Relaxed structures from a DFT study of the reaction GaCl3(g) → GaCl2* + Cl* (dissociative adsorption) at two bonded surface atoms (bare Ge and bare Ge) on otherwise H-covered Ge(110)

They can include metastable forms and reference structures, such as a clean host or a free molecule. Learned potentials proposed many of the starting structures, and made any amorphous part.

A slab (Cl3GaGe60H22), relaxed in r2SCAN+rVV10 with the first 24 atoms held:
86
Lattice="12.0007 0 0 0 11.3144 0 0 0 27.5" pbc="T T F"
H 0 0.889 6
H 4 0.889 6
H 8.001 0.889 6
H 2 3.354 6
H 6 3.354 6
H 10.001 3.354 6
H 0 6.546 6
H 4 6.546 6
H 8.001 6.546 6
H 2 9.011 6
H 6 9.011 6
H 10.001 9.011 6
Ge 0 0 7.257
Ge 4 0 7.257
Ge 8.001 0 7.257
Ge 2 4.243 7.257
Ge 6 4.243 7.257
Ge 10.001 4.243 7.257
Ge 0 5.657 7.257
Ge 4 5.657 7.257
Ge 8.001 5.657 7.257
Ge 2 9.9 7.257
Ge 6 9.9 7.257
Ge 10.001 9.9 7.257
Ge 0 1.416 9.237
Ge 4.001 1.414 9.238
Ge 8.001 1.42 9.234
Ge 2.001 2.827 9.235
Ge 5.998 2.829 9.236
Ge 10.002 2.828 9.235
Ge 0.001 7.072 9.236
Ge 3.999 7.071 9.241
Ge 8 7.072 9.234
Ge 2 8.485 9.237
Ge 6.001 8.483 9.235
Ge 10 8.483 9.234
Ge 4.002 0.001 11.232
Ge 8.003 0.004 11.223
Ge 1.998 4.243 11.229
Ge 6.003 4.24 11.23
Ge 10 4.239 11.228
Ge 4.001 5.657 11.241
Ge 8.002 5.655 11.223
Ge 11.999 5.659 11.228
Ge 1.999 9.903 11.224
Ge 6.005 9.904 11.22
Ge 9.997 9.898 11.221
Ge 11.996 11.313 11.226
Ge 4.012 1.405 13.234
Ge 8.003 1.402 13.227
Ge 11.984 1.397 13.23
Ge 1.994 2.79 13.203
Ge 6.008 2.822 13.219
Ge 9.998 2.826 13.221
Ge 4.006 7.124 13.21
Ge 8.006 7.059 13.218
Ge 11.996 7.083 13.214
Ge 1.988 8.51 13.23
Ge 6.026 8.498 13.215
Ge 9.992 8.489 13.215
Ge 1.988 4.318 15.104
Ge 6.011 4.25 15.191
Ge 9.994 4.247 15.197
Ge 8.004 5.644 15.201
Ge 4.019 5.659 15.166
Ge 11.966 5.668 15.196
Ge 1.997 9.935 15.205
Ge 6.003 9.907 15.193
Ge 10 9.9 15.198
Ge 4.011 11.296 15.21
Ge 8.004 11.288 15.204
Ge 11.986 11.298 15.213
H 10.009 3.354 16.449
H 8.013 6.549 16.441
H 1.998 9.019 16.439
H 5.997 8.988 16.433
H 9.996 8.991 16.44
H 4.047 0.87 16.46
H 8.003 0.878 16.45
H 11.96 0.883 16.456
H 5.973 3.371 16.452
H 0.003 6.544 16.456
Cl 2.095 3.161 16.98
Ga 3.962 6.54 17.41
Cl 2.235 7.087 18.546
Cl 5.745 6.521 18.602

A slab (Cl3GaGe60H22), relaxed in r2SCAN+rVV10 with the first 24 atoms held:
86
Lattice="12.0007 0 0 0 11.3144 0 0 0 27.5" pbc="T T F"
H 0 0.889 6
H 4 0.889 6
H 8.001 0.889 6
H 2 3.354 6
H 6 3.354 6
H 10.001 3.354 6
H 0 6.546 6
H 4 6.546 6
H 8.001 6.546 6
H 2 9.011 6
H 6 9.011 6
H 10.001 9.011 6
Ge 0 0 7.257
Ge 4 0 7.257
Ge 8.001 0 7.257
Ge 2 4.243 7.257
Ge 6 4.243 7.257
Ge 10.001 4.243 7.257
Ge 0 5.657 7.257
Ge 4 5.657 7.257
Ge 8.001 5.657 7.257
Ge 2 9.9 7.257
Ge 6 9.9 7.257
Ge 10.001 9.9 7.257
Ge 0 1.417 9.235
Ge 4.001 1.416 9.237
Ge 8.001 1.418 9.234
Ge 2.001 2.829 9.241
Ge 6 2.828 9.236
Ge 10.001 2.828 9.234
Ge 0.002 7.072 9.236
Ge 3.999 7.074 9.235
Ge 7.999 7.072 9.235
Ge 2 8.486 9.238
Ge 6.001 8.485 9.237
Ge 10.001 8.481 9.235
Ge 8.004 0.003 11.222
Ge 2 4.244 11.241
Ge 6.003 4.242 11.228
Ge 10 4.246 11.223
Ge 4.003 5.658 11.23
Ge 8.001 5.662 11.229
Ge 11.999 5.66 11.23
Ge 1.999 9.899 11.232
Ge 6.005 9.902 11.227
Ge 9.998 9.896 11.224
Ge 4.002 11.312 11.224
Ge 11.997 11.31 11.219
Ge 4.014 1.391 13.229
Ge 8.009 1.412 13.216
Ge 11.975 1.403 13.214
Ge 1.996 2.776 13.209
Ge 6.006 2.819 13.214
Ge 9.996 2.842 13.218
Ge 4.007 7.111 13.203
Ge 8.004 7.074 13.223
Ge 11.994 7.079 13.218
Ge 1.989 8.496 13.235
Ge 6.018 8.504 13.231
Ge 9.999 8.498 13.228
Ge 4.012 5.584 15.105
Ge 8.002 0.001 15.199
Ge 1.98 4.242 15.163
Ge 6.036 4.234 15.197
Ge 10 4.256 15.201
Ge 8.009 5.652 15.199
Ge 11.991 5.652 15.19
Ge 1.991 9.92 15.21
Ge 6.015 9.918 15.214
Ge 9.998 9.927 15.205
Ge 4.004 11.281 15.205
Ge 11.999 11.309 15.194
H 0.005 0.918 16.431
H 4.003 0.884 16.438
H 8.008 0.91 16.441
H 9.992 3.35 16.441
H 5.996 3.356 16.455
H 0.029 6.53 16.452
H 7.998 6.543 16.452
H 1.955 9.032 16.461
H 6.041 9.017 16.457
H 10 9.024 16.451
Cl 3.9 6.738 16.982
Ga 2.028 3.366 17.408
Cl 3.744 2.788 18.547
Cl 0.244 3.421 18.599

A slab (Cl3GaGe60H22), relaxed in r2SCAN+rVV10 with the first 24 atoms held:
86
Lattice="12.0007 0 0 0 11.3144 0 0 0 27.5" pbc="T T F"
H 0 0.889 6
H 4 0.889 6
H 8.001 0.889 6
H 2 3.354 6
H 6 3.354 6
H 10.001 3.354 6
H 0 6.546 6
H 4 6.546 6
H 8.001 6.546 6
H 2 9.011 6
H 6 9.011 6
H 10.001 9.011 6
Ge 0 0 7.257
Ge 4 0 7.257
Ge 8.001 0 7.257
Ge 2 4.243 7.257
Ge 6 4.243 7.257
Ge 10.001 4.243 7.257
Ge 0 5.657 7.257
Ge 4 5.657 7.257
Ge 8.001 5.657 7.257
Ge 2 9.9 7.257
Ge 6 9.9 7.257
Ge 10.001 9.9 7.257
Ge 0 1.416 9.235
Ge 4 1.415 9.237
Ge 8.001 1.417 9.234
Ge 2.001 2.829 9.242
Ge 6 2.828 9.235
Ge 10 2.828 9.234
Ge 0.002 7.071 9.236
Ge 3.999 7.074 9.234
Ge 7.999 7.073 9.235
Ge 1.999 8.486 9.238
Ge 6 8.485 9.238
Ge 10.001 8.481 9.235
Ge 8.003 0.001 11.222
Ge 1.999 4.243 11.242
Ge 6.002 4.241 11.228
Ge 9.999 4.246 11.222
Ge 4.002 5.658 11.226
Ge 8 5.661 11.228
Ge 11.999 5.66 11.23
Ge 1.999 9.897 11.233
Ge 6.003 9.9 11.229
Ge 9.998 9.896 11.225
Ge 4 11.312 11.225
Ge 11.997 11.311 11.22
Ge 4.011 1.392 13.23
Ge 8.009 1.412 13.214
Ge 11.978 1.405 13.213
Ge 1.996 2.784 13.216
Ge 6.005 2.817 13.212
Ge 9.996 2.841 13.216
Ge 4.005 7.103 13.203
Ge 8.002 7.074 13.222
Ge 11.993 7.077 13.221
Ge 1.99 8.492 13.236
Ge 6.014 8.501 13.234
Ge 9.998 8.497 13.228
Ge 4.013 5.582 15.111
Ge 8.002 0.002 15.196
Ge 1.978 4.243 15.179
Ge 6.036 4.231 15.197
Ge 9.995 4.252 15.2
Ge 11.986 5.649 15.193
Ge 8.006 5.651 15.197
Ge 1.989 9.918 15.21
Ge 6.015 9.919 15.215
Ge 9.997 9.928 15.203
Ge 4.002 11.281 15.206
Ge 11.999 11.309 15.191
H 0.004 0.913 16.43
H 3.997 0.883 16.44
H 8.008 0.91 16.438
H 9.986 3.348 16.44
H 6.002 3.352 16.454
H 0.018 6.527 16.456
H 7.996 6.54 16.451
H 1.95 9.033 16.463
H 6.045 9.024 16.462
H 9.999 9.027 16.451
Cl 3.941 6.784 16.958
Ga 2.015 3.311 17.403
Cl 3.755 2.827 18.551
Cl 0.222 3.22 18.577

A slab (Cl3GaGe60H22), relaxed in r2SCAN+rVV10 with the first 24 atoms held:
86
Lattice="12.0007 0 0 0 11.3144 0 0 0 27.5" pbc="T T F"
H 0 0.889 6
H 4 0.889 6
H 8.001 0.889 6
H 2 3.354 6
H 6 3.354 6
H 10.001 3.354 6
H 0 6.546 6
H 4 6.546 6
H 8.001 6.546 6
H 2 9.011 6
H 6 9.011 6
H 10.001 9.011 6
Ge 0 0 7.257
Ge 4 0 7.257
Ge 8.001 0 7.257
Ge 2 4.243 7.257
Ge 6 4.243 7.257
Ge 10.001 4.243 7.257
Ge 0 5.657 7.257
Ge 4 5.657 7.257
Ge 8.001 5.657 7.257
Ge 2 9.9 7.257
Ge 6 9.9 7.257
Ge 10.001 9.9 7.257
Ge 0 1.416 9.237
Ge 4.001 1.414 9.238
Ge 8.001 1.42 9.234
Ge 2.001 2.826 9.235
Ge 5.998 2.829 9.236
Ge 10.002 2.828 9.235
Ge 0.001 7.072 9.236
Ge 3.999 7.072 9.241
Ge 8 7.072 9.234
Ge 2 8.485 9.237
Ge 6.001 8.484 9.235
Ge 10 8.483 9.234
Ge 4.002 0.001 11.232
Ge 8.004 0.004 11.222
Ge 1.998 4.243 11.229
Ge 6.003 4.24 11.23
Ge 10 4.239 11.228
Ge 4.002 5.657 11.241
Ge 8.002 5.655 11.223
Ge 11.999 5.659 11.229
Ge 1.999 9.904 11.224
Ge 6.005 9.905 11.22
Ge 9.997 9.898 11.222
Ge 11.996 11.313 11.226
Ge 4.013 1.405 13.235
Ge 8.003 1.401 13.227
Ge 11.984 1.397 13.23
Ge 1.994 2.79 13.203
Ge 6.009 2.822 13.218
Ge 9.998 2.826 13.221
Ge 4.006 7.124 13.21
Ge 8.006 7.059 13.218
Ge 11.996 7.083 13.214
Ge 1.988 8.51 13.23
Ge 6.026 8.498 13.215
Ge 9.992 8.489 13.216
Ge 1.989 4.318 15.104
Ge 9.994 4.248 15.197
Ge 6.011 4.25 15.19
Ge 8.005 5.645 15.201
Ge 4.02 5.659 15.165
Ge 11.967 5.667 15.197
Ge 1.997 9.935 15.205
Ge 6.002 9.907 15.194
Ge 10 9.9 15.198
Ge 4.011 11.296 15.21
Ge 8.004 11.288 15.205
Ge 11.986 11.298 15.212
H 10.007 3.356 16.449
H 8.013 6.55 16.44
H 1.998 9.019 16.44
H 5.996 8.987 16.433
H 9.997 8.991 16.44
H 4.047 0.87 16.461
H 8.003 0.878 16.45
H 11.96 0.884 16.456
H 5.974 3.371 16.451
H 0.004 6.544 16.457
Cl 2.097 3.162 16.981
Ga 3.963 6.532 17.412
Cl 2.239 7.093 18.546
Cl 5.743 6.486 18.608

A slab (Cl3GaGe60H22), relaxed in r2SCAN+rVV10 with the first 24 atoms held:
86
Lattice="12.0007 0 0 0 11.3144 0 0 0 27.5" pbc="T T F"
H 0 0.889 6
H 4 0.889 6
H 8.001 0.889 6
H 2 3.354 6
H 6 3.354 6
H 10.001 3.354 6
H 0 6.546 6
H 4 6.546 6
H 8.001 6.546 6
H 2 9.011 6
H 6 9.011 6
H 10.001 9.011 6
Ge 0 0 7.257
Ge 4 0 7.257
Ge 8.001 0 7.257
Ge 2 4.243 7.257
Ge 6 4.243 7.257
Ge 10.001 4.243 7.257
Ge 0 5.657 7.257
Ge 4 5.657 7.257
Ge 8.001 5.657 7.257
Ge 2 9.9 7.257
Ge 6 9.9 7.257
Ge 10.001 9.9 7.257
Ge 0 1.417 9.235
Ge 4 1.416 9.237
Ge 8.001 1.418 9.234
Ge 2.001 2.829 9.241
Ge 6 2.828 9.236
Ge 10.001 2.829 9.234
Ge 0.002 7.072 9.236
Ge 3.999 7.074 9.235
Ge 7.999 7.072 9.235
Ge 2 8.486 9.238
Ge 6.001 8.485 9.237
Ge 10.001 8.481 9.235
Ge 8.004 0.003 11.222
Ge 2 4.244 11.241
Ge 6.003 4.242 11.228
Ge 10 4.246 11.223
Ge 4.003 5.658 11.23
Ge 8.001 5.662 11.229
Ge 11.999 5.66 11.23
Ge 1.999 9.9 11.232
Ge 6.005 9.902 11.227
Ge 9.998 9.896 11.224
Ge 4.002 11.312 11.224
Ge 11.997 11.31 11.219
Ge 4.014 1.391 13.229
Ge 8.009 1.412 13.216
Ge 11.975 1.403 13.214
Ge 1.996 2.777 13.209
Ge 6.005 2.819 13.214
Ge 9.996 2.842 13.218
Ge 4.007 7.111 13.203
Ge 8.004 7.075 13.223
Ge 11.994 7.079 13.218
Ge 1.989 8.496 13.235
Ge 6.018 8.504 13.231
Ge 9.998 8.498 13.227
Ge 4.012 5.584 15.105
Ge 8.002 0.001 15.199
Ge 1.98 4.243 15.163
Ge 6.036 4.234 15.197
Ge 9.999 4.256 15.201
Ge 8.009 5.653 15.199
Ge 11.991 5.652 15.19
Ge 1.99 9.92 15.21
Ge 6.015 9.918 15.214
Ge 9.997 9.927 15.204
Ge 4.004 11.281 15.205
Ge 11.999 11.309 15.193
H 0.004 0.917 16.43
H 4.002 0.884 16.438
H 8.008 0.91 16.441
H 9.991 3.351 16.441
H 5.997 3.356 16.455
H 0.029 6.529 16.452
H 7.998 6.544 16.452
H 1.955 9.033 16.461
H 6.041 9.018 16.457
H 9.999 9.024 16.451
Cl 3.903 6.742 16.98
Ga 2.029 3.361 17.407
Cl 3.749 2.797 18.546
Cl 0.243 3.393 18.596

A slab (Cl3GaGe60H22), relaxed in r2SCAN+rVV10 with the first 24 atoms held:
86
Lattice="12.0007 0 0 0 11.3144 0 0 0 27.5" pbc="T T F"
H 0 0.889 6
H 4 0.889 6
H 8.001 0.889 6
H 2 3.354 6
H 6 3.354 6
H 10.001 3.354 6
H 0 6.546 6
H 4 6.546 6
H 8.001 6.546 6
H 2 9.011 6
H 6 9.011 6
H 10.001 9.011 6
Ge 0 0 7.257
Ge 4 0 7.257
Ge 8.001 0 7.257
Ge 2 4.243 7.257
Ge 6 4.243 7.257
Ge 10.001 4.243 7.257
Ge 0 5.657 7.257
Ge 4 5.657 7.257
Ge 8.001 5.657 7.257
Ge 2 9.9 7.257
Ge 6 9.9 7.257
Ge 10.001 9.9 7.257
Ge 0 1.416 9.235
Ge 4 1.415 9.236
Ge 8.001 1.417 9.234
Ge 2.001 2.828 9.241
Ge 6 2.828 9.235
Ge 10.001 2.828 9.234
Ge 0.002 7.072 9.236
Ge 3.999 7.074 9.234
Ge 7.999 7.072 9.235
Ge 1.999 8.486 9.238
Ge 6.001 8.485 9.237
Ge 10 8.481 9.235
Ge 8.004 0.001 11.222
Ge 1.999 4.244 11.241
Ge 6.003 4.242 11.228
Ge 10 4.246 11.222
Ge 4.002 5.658 11.227
Ge 8.001 5.662 11.229
Ge 11.999 5.66 11.23
Ge 1.999 9.898 11.233
Ge 6.004 9.9 11.229
Ge 9.998 9.896 11.224
Ge 4.001 11.311 11.224
Ge 11.997 11.31 11.221
Ge 4.013 1.391 13.228
Ge 8.01 1.412 13.214
Ge 11.978 1.405 13.213
Ge 1.997 2.781 13.212
Ge 6.005 2.817 13.212
Ge 9.996 2.841 13.215
Ge 4.005 7.105 13.203
Ge 8.003 7.074 13.224
Ge 11.993 7.078 13.219
Ge 1.989 8.494 13.236
Ge 6.016 8.501 13.233
Ge 9.998 8.498 13.229
Ge 4.012 5.582 15.108
Ge 8.002 0.002 15.197
Ge 1.977 4.242 15.172
Ge 6.034 4.23 15.197
Ge 9.995 4.253 15.2
Ge 8.006 5.65 15.198
Ge 11.987 5.649 15.191
Ge 1.991 9.92 15.21
Ge 6.016 9.918 15.214
Ge 9.999 9.93 15.205
Ge 0 11.311 15.192
Ge 4.005 11.281 15.204
H 0.008 0.918 16.43
H 4.003 0.884 16.437
H 8.007 0.912 16.439
H 9.986 3.346 16.438
H 5.997 3.351 16.455
H 0.021 6.527 16.453
H 7.995 6.54 16.452
H 1.954 9.034 16.462
H 6.044 9.021 16.459
H 10.001 9.028 16.452
Cl 3.928 6.766 16.967
Ga 2.009 3.336 17.406
Cl 3.725 2.774 18.552
Cl 0.219 3.357 18.587
